Relaxed surfaces of Li2InGaSe4 (I-4)

Miller indices refer to the conventional cell with roughly a = 5.9 Å, c = 10.9 Å. A slab's termination, or an adsorbate's site, needn't be the most stable one. Unless it was free, the lattice is the bulk crystal's, which may come from another functional.

A (100) slab (4 Ga, 4 In, 8 Li and 16 Se atoms), relaxed in r2SCAN+rVV10:
32
Lattice="5.8931 0 0 0 11.2464 0 0 0 26.3105" pbc="T T F"
Se 1.346 3.764 7.126
Se 4.303 6.97 7.305
Li 5.732 2.316 8.385
In 0.177 5.503 8.458
Li 2.536 3.071 9.136
Ga 3.36 7.927 9.167
Se 4.437 9.85 9.977
Se 4.571 3.973 10.219
Se 1.512 6.966 10.242
Se 1.264 1.215 10.3
Li 2.979 5.421 11.646
Li 0.001 8.468 11.613
In 2.968 11.091 11.715
Ga 5.866 2.622 11.751
Se 1.443 4.007 13.055
Se 4.393 6.978 13.08
Se 4.447 1.355 13.231
Se 1.504 9.63 13.256
In 5.871 5.467 14.595
Ga 2.974 8.245 14.559
Li 2.946 2.845 14.697
Li 5.86 11.045 14.664
Se 1.683 6.838 16.01
Se 1.434 1.343 16.069
Se 4.269 9.596 16.091
Se 4.402 4.227 16.333
Ga 5.48 2.304 17.144
Li 0.411 8.694 17.175
Li 3.107 7.939 17.925
In 2.77 11.126 17.852
Se 4.537 1.347 19.005
Se 1.6 9.387 19.185

A (101) slab (3 Ga, 3 In, 6 Li and 12 Se atoms), relaxed in r2SCAN+rVV10 with the first 10 atoms held:
24
Lattice="5.8931 0 0 -2.9466 6.3484 0 0 0 29.3553" pbc="T T F"
Se 1.565 5.611 11.746
Li 2.947 3.613 12.39
Se 1.448 1.669 12.931
Li 0 6.104 13.695
Se -1.565 4.221 14.4
In 0 2.246 15
Se 4.445 0.216 15.704
Ga 2.947 4.736 16.305
Se 1.565 2.876 16.965
Li 2.947 0.878 17.61
Se 1.194 4.35 7.493
Li 2.88 6.024 7.544
Li 2.648 2.741 8.705
Se 1.421 0.614 9.218
In 0.112 4.951 9.693
Se 4.469 2.972 10.463
Ga -0.016 1.121 11.098
Se -1.539 5.304 18.166
Li 0.04 3.49 18.958
Se 4.431 1.501 19.577
In 2.925 5.75 20.302
Ga 2.572 1.809 20.974
Se 1.412 3.83 21.129
Se 1.663 0.035 22.136

A (102) slab (6 Ga, 6 In, 12 Li and 24 Se atoms), relaxed in r2SCAN+rVV10 with the first 16 atoms held:
48
Lattice="5.8931 0 0 0 16.291 0 0 0 24.6855" pbc="T T F"
Se 1.448 16.027 11.238
Li 2.947 1.75 11.349
Ga 2.947 5.823 11.349
In 2.947 9.896 11.349
Li 2.947 13.968 11.349
Se 1.565 3.849 11.379
Se 1.498 7.748 11.365
Se 1.381 11.959 11.413
Se 4.395 5.749 13.272
Se 4.328 1.682 13.447
Li 0 3.691 13.383
Li 0 7.764 13.383
Se 4.512 9.863 13.413
Ga 0 11.837 13.383
Se 4.445 13.761 13.4
In 0 15.909 13.383
Se 1.292 3.999 6.982
Se 1.4 8.172 7.026
Se 1.515 12.008 7.085
Se 1.256 16.178 7.267
Li 2.69 2.053 7.478
Li 2.639 6.004 7.472
Ga 2.534 9.961 7.756
In 2.605 14.147 7.901
In 0.127 3.947 9.184
Li 0.058 7.882 9.176
Se 4.4 10.026 9.204
Li 0.026 12.007 9.213
Se 4.435 1.813 9.327
Ga 5.881 16.244 9.328
Se 4.33 5.952 9.389
Se 4.606 14.132 9.427
Se 1.512 11.764 15.268
Se 1.457 3.419 15.415
In 2.936 5.471 15.392
Se 1.481 7.691 15.429
Ga 3.042 1.52 15.532
Li 2.973 9.72 15.497
Se 1.547 15.874 15.451
Li 3.039 13.875 15.584
Ga 5.546 7.607 16.861
In 5.514 11.79 16.976
Li 5.56 15.813 17.234
Li 5.656 3.381 17.258
Se 4.447 5.67 17.521
Se 4.123 1.509 17.57
Se 4.46 9.519 17.644
Se 4.259 13.699 17.799
